Relaxed surfaces of TaOs3 (P63/mmc)

Miller indices refer to the conventional cell with roughly a = 5.5 Å, c = 4.5 Å. A slab's termination, or an adsorbate's site, needn't be the most stable one. Unless it was free, the lattice is the bulk crystal's, which may come from another functional.

A (0001) slab (18 Os and 6 Ta atoms), relaxed in r2SCAN:
24
Lattice="5.568 0 0 -2.784 4.822 0 0 0 26.0015" pbc="T T F"
Os 0 1.598 7.508
Os -1.4 4.023 7.508
Os 1.4 4.023 7.508
Ta 2.784 1.607 7.556
Os 1.392 0.804 9.627
Os 4.176 0.804 9.627
Ta 0 3.215 9.62
Os 2.784 3.215 9.627
Os 0 1.587 11.893
Os -1.409 4.028 11.893
Os 1.409 4.028 11.893
Ta 2.784 1.607 11.987
Ta 0 3.215 14.014
Os 1.375 0.794 14.109
Os 4.193 0.794 14.109
Os 2.784 3.235 14.109
Os 0 1.607 16.374
Ta 2.784 1.607 16.381
Os -1.392 4.018 16.374
Os 1.392 4.018 16.374
Ta 0 3.215 18.446
Os 1.384 0.799 18.493
Os 4.184 0.799 18.493
Os 2.784 3.224 18.493

A (10-10) slab (18 Os and 6 Ta atoms), relaxed in r2SCAN:
24
Lattice="4.4406 0 0 0 5.568 0 0 0 27.7723" pbc="T T F"
Os 3.33 1.353 7.598
Os 3.33 4.215 7.598
Os 1.11 0 8.227
Ta 1.11 2.784 8.316
Ta 3.33 0 9.924
Os 3.33 2.784 9.862
Os 1.11 1.404 10.669
Os 1.11 4.164 10.669
Os 3.33 1.421 12.288
Os 3.33 4.147 12.288
Ta 1.11 0 13.077
Os 1.11 2.784 13.062
Os 3.33 0 14.71
Ta 3.33 2.784 14.696
Os 1.11 1.363 15.484
Os 1.11 4.205 15.484
Os 3.33 1.38 17.104
Os 3.33 4.188 17.104
Ta 1.11 2.784 17.849
Os 1.11 0 17.911
Ta 3.33 0 19.456
Os 3.33 2.784 19.546
Os 1.11 1.431 20.175
Os 1.11 4.137 20.175

A (10-13) slab (48 Os and 16 Ta atoms), relaxed in r2SCAN:
64
Lattice="5.568 0 0 2.784 15.1322 0 0 0 25.9924" pbc="T T F"
Os 2.784 13.775 7.64
Ta 5.568 13.868 7.673
Os 1.402 4.854 8.106
Os 4.166 4.854 8.106
Os 4.199 11.569 8.22
Os 6.937 11.569 8.22
Os 5.568 2.595 8.709
Ta 2.784 2.488 8.778
Ta 2.784 9.269 8.968
Os 5.568 9.342 8.952
Os 1.356 0.235 9.269
Os 4.212 0.235 9.269
Os 1.324 6.992 9.49
Os 4.244 6.992 9.49
Os 5.568 13.002 10.042
Ta 2.784 12.998 10.063
Os 2.784 4.693 10.273
Ta 5.568 4.651 10.367
Os 4.177 10.716 10.711
Os 6.959 10.716 10.711
Os 1.379 2.39 10.979
Os 4.189 2.39 10.979
Os 2.784 8.36 11.402
Ta 5.568 8.445 11.57
Ta 2.784 0.078 11.701
Os 5.568 0.102 11.708
Os 1.411 6.148 12.113
Os 4.157 6.148 12.113
Os 4.188 12.913 12.426
Os 6.948 12.913 12.426
Os 5.568 3.787 12.906
Ta 2.784 3.859 12.904
Ta 2.784 10.572 13.089
Os 5.568 10.645 13.087
Os 1.38 1.519 13.567
Os 4.188 1.519 13.567
Os 4.157 8.284 13.879
Os 6.979 8.284 13.879
Os 5.568 14.33 14.285
Ta 2.784 14.354 14.291
Ta 5.568 5.987 14.422
Os 2.784 6.071 14.59
Os 4.189 12.042 15.013
Os 6.947 12.042 15.013
Os 1.391 3.716 15.281
Os 4.177 3.716 15.281
Ta 5.568 9.781 15.625
Os 2.784 9.739 15.719
Ta 2.784 1.434 15.929
Os 5.568 1.43 15.951
Os 4.244 7.44 16.503
Os 6.892 7.44 16.503
Os 4.212 14.197 16.724
Os 6.924 14.197 16.724
Os 5.568 5.09 17.041
Ta 2.784 5.162 17.024
Ta 2.784 11.944 17.214
Os 5.568 11.837 17.284
Os 1.369 2.863 17.773
Os 4.199 2.863 17.773
Os 4.166 9.578 17.886
Os 6.97 9.578 17.886
Ta 5.568 0.564 18.32
Os 2.784 0.657 18.353

A (20-21) slab (30 Os and 10 Ta atoms), relaxed in r2SCAN:
40
Lattice="5.568 0 0 2.784 10.1058 0 0 0 23.7525" pbc="T T F"
Os 1.547 5.231 7.54
Os 4.023 5.231 7.54
Ta 5.567 10.039 7.525
Os 5.567 0.556 7.563
Os 1.46 2.634 7.837
Os 4.108 2.635 7.836
Os 5.568 7.314 7.804
Ta 2.785 7.887 7.811
Os 4.209 9.155 9.547
Os 6.927 9.155 9.547
Os 5.568 4.098 9.554
Ta 2.784 4.139 9.759
Os 2.784 1.422 9.882
Os 4.136 6.445 9.855
Os 7.001 6.445 9.854
Ta 5.568 1.361 9.992
Os 5.568 7.994 11.623
Os 1.415 2.961 11.724
Os 4.153 2.961 11.724
Ta 2.784 8.036 11.751
Os 1.415 0.243 12.029
Os 4.153 0.243 12.029
Ta 5.568 5.273 12.002
Os 2.784 5.315 12.13
Ta 5.568 1.843 13.761
Os 2.784 1.781 13.871
Os 4.216 6.864 13.898
Os 6.919 6.864 13.898
Ta 5.568 9.17 13.994
Os 1.425 4.154 14.206
Os 4.143 4.154 14.206
Os 2.783 9.211 14.198
Os 1.46 0.568 15.916
Os 4.108 0.569 15.915
Ta 5.567 5.422 15.942
Os 2.784 5.995 15.949
Os 5.569 2.648 16.189
Ta 2.785 3.27 16.228
Os 4.329 8.078 16.212
Os 6.805 8.078 16.213
